Relaxed structures from a DFT study of gaseous Ni(CO)2(CNMe); name: dicarbonyl(methyl isocyanide)nickel

They can include metastable forms and fragments. An ion may have rearranged or come apart. Learned potentials proposed many of the starting structures.

The neutral form of Ni(CO)2(CNMe) (4 C, 3 H, 1 N, 1 Ni and 2 O atoms, singlet), relaxed in ωB97X-D3(BJ):
11
pbc="F F F"
Ni -1.285 0.186 -1.139
C -0.985 -0.114 -2.877
O -0.824 -0.299 -3.99
C -2.913 0.678 -0.583
O -3.96 0.989 -0.258
C 0.1 -0.013 0.091
N 0.964 -0.138 0.858
C 2.023 -0.294 1.794
H 1.651 -0.804 2.684
H 2.403 0.689 2.074
H 2.826 -0.88 1.346

The cation of Ni(CO)2(CNMe) (4 C, 3 H, 1 N, 1 Ni and 2 O atoms, charge +1, doublet), relaxed in ωB97X-D3(BJ):
11
pbc="F F F"
Ni -1.422 0.038 -0.936
C -1.585 1.974 -1.031
O -1.656 3.091 -1.07
C -2.961 -0.531 -1.961
O -3.854 -0.845 -2.557
C 0.195 -0.271 0.13
N 1.141 -0.462 0.752
C 2.322 -0.704 1.528
H 2.249 -0.137 2.455
H 3.187 -0.38 0.951
H 2.385 -1.771 1.739

The anion of Ni(CO)2(CNMe) (4 C, 3 H, 1 N, 1 Ni and 2 O atoms, charge -1, doublet), relaxed in ωB97X-D3(BJ):
11
pbc="F F F"
Ni -0.57 0.126 -1.472
C 0.538 -0.186 -2.804
O 1.247 -0.405 -3.693
C -2.308 -0.049 -1.687
O -3.447 -0.178 -1.851
C 0.087 0.597 0.149
N 0.529 0.886 1.246
C 0.905 -0.025 2.313
H 1.96 0.117 2.569
H 0.747 -1.072 2.022
H 0.313 0.188 3.209
